Relaxed surfaces of Mg3Si2Te6 (R-3)

Miller indices refer to the conventional cell with roughly a = 7.1 Å, c = 21.5 Å. A slab's termination, or an adsorbate's site, needn't be the most stable one. Unless it was free, the lattice is the bulk crystal's, which may come from another functional.

A (0001) slab (12 Mg, 8 Si and 24 Te atoms), relaxed in r2SCAN+rVV10:
44
Lattice="7.0955 0 0 0 12.2897 0 0 0 28.8064" pbc="T T F"
Mg 7.088 12.283 7.891
Te 2.347 4.154 8.798
Te 5.931 2.181 8.93
Te 5.928 6.148 8.877
Te 2.43 8.226 8.889
Te 2.505 12.197 8.872
Te 5.839 10.2 9.035
Si 3.481 2.119 9.598
Si 0.087 8.132 9.674
Mg 3.583 6.147 10.577
Mg 0.12 4.263 10.673
Mg 3.434 10.109 10.825
Mg 7.061 12.275 10.995
Si 3.543 2.059 11.929
Si 0.004 8.192 11.996
Te 4.762 4.165 12.529
Te 1.118 2.102 12.573
Te 1.292 6.134 12.636
Te 4.675 8.133 12.64
Te 4.689 12.219 12.603
Te 1.188 10.295 12.707
Mg 7.053 4.176 14.344
Mg 3.59 10.162 14.462
Te 2.36 4.043 16.099
Te 5.954 2.119 16.204
Te 5.969 6.205 16.167
Te 2.256 8.204 16.17
Te 2.43 12.236 16.234
Te 5.881 10.173 16.277
Si 3.543 6.146 16.811
Si 0.005 12.279 16.878
Mg 3.582 2.063 17.811
Mg 0.114 4.229 17.981
Mg 3.428 10.075 18.133
Mg 7.06 8.191 18.23
Si 3.461 6.206 19.133
Si 0.067 12.219 19.208
Te 4.804 4.138 19.771
Te 1.043 2.141 19.934
Te 1.117 6.112 19.917
Te 4.715 8.19 19.929
Te 4.712 12.157 19.877
Te 1.201 10.184 20.008
Mg 3.555 2.055 20.915

A (10-11) slab (12 Mg, 8 Si and 24 Te atoms), relaxed in r2SCAN+rVV10 with the first 14 atoms held:
44
Lattice="8.3214 0 0 -2.2713 12.8366 0 0 0 26.1459" pbc="T T F"
Te 4.619 4.325 11.632
Te -0.677 10.744 11.632
Mg 2.03 2.965 12.083
Mg 5.055 9.383 12.083
Te 7.756 1.6 12.634
Te 2.46 8.018 12.634
Mg 7.186 4.457 13.073
Mg 1.889 10.876 13.073
Te 3.591 0.896 13.512
Te 6.616 7.314 13.512
Mg 4.02 5.949 14.063
Mg -1.276 12.368 14.063
Te 1.431 4.589 14.514
Te 4.456 11.007 14.514
Te 3.477 4.664 7.529
Te -1.832 11.268 7.598
Te 1.789 8.335 8.271
Te 6.842 2.222 8.461
Mg 1.188 3.274 8.594
Mg 4.21 9.837 8.65
Mg -0.525 9.391 9.104
Te 2.818 1.28 9.652
Si 3.984 5.734 9.665
Te 5.654 7.672 9.7
Si -1.298 12.48 9.79
Si 7.317 0.705 10.329
Si 2.128 6.932 10.379
Te 0.388 5.113 10.609
Te 3.445 11.567 10.661
Te 5.63 3.766 15.485
Te 0.366 10.22 15.537
Si 4.029 1.791 15.817
Si -1.374 8.401 15.767
Si 2.052 2.853 16.356
Te 3.422 7.661 16.446
Te 0.208 1.216 16.494
Si 5.091 9.599 16.481
Mg 1.279 5.941 17.042
Mg 4.865 5.495 17.496
Mg -0.435 12.059 17.552
Te 4.504 0.274 17.684
Te -1.035 6.998 17.875
Te 2.585 4.065 18.548
Te 5.598 10.668 18.617

A (2-1-16) slab (15 Mg, 10 Si and 30 Te atoms), relaxed in r2SCAN+rVV10:
55
Lattice="10.9358 0 0 -4.6037 11.3948 0 0 0 26.0898" pbc="T T F"
Te -0.337 6.505 7.444
Te 0.934 2.865 7.511
Te -1.8 10.351 7.583
Te 8.018 1.041 7.933
Te 6.661 4.969 7.865
Si 0.888 0.493 8.11
Mg -2.962 7.462 8.138
Te 5.193 8.417 8.054
Mg 9.18 3.875 8.232
Mg 0.885 11.367 8.426
Si 5.225 10.831 8.535
Si 0.683 6.899 9.665
Te 4.117 1.704 10.105
Te 2.744 5.512 10.071
Mg 5.636 6.291 10.091
Te 1.248 9.289 10.223
Mg 1.442 2.989 10.41
Mg -1.526 10.303 10.624
Te 0.256 0.089 10.75
Te -2.832 7.751 11.034
Te -1.296 3.89 11.065
Si -0.779 6.343 11.4
Si 5.377 2.182 12.238
Te 5.782 4.631 12.542
Te 4.296 8.347 12.488
Te 7.39 0.726 12.636
Mg 10.072 1.86 13.045
Mg 2.993 5.729 12.951
Mg 1.611 9.386 13.139
Te 1.818 2.994 13.454
Te -1.178 10.484 13.548
Te 0.308 6.767 13.602
Si 3.831 1.538 13.852
Si 5.383 8.772 14.69
Te 5.9 11.225 15.025
Te 7.436 7.364 15.056
Te 8.951 3.631 15.339
Mg 6.13 4.812 15.466
Mg 7.765 0.731 15.679
Te 3.356 5.826 15.867
Te 5.09 2.016 15.985
Mg -1.032 8.824 15.999
Te 1.86 9.602 16.018
Si 3.92 8.216 16.425
Si -0.622 4.284 17.555
Mg 3.719 3.748 17.664
Mg 6.359 11.24 17.858
Si 8.319 3.227 17.98
Te -0.59 6.698 18.036
Mg 7.566 7.653 17.952
Te 1.189 2.679 18.157
Te -2.057 10.145 18.225
Te 6.404 4.764 18.507
Te 8.274 0.855 18.579
Te 4.941 8.61 18.646
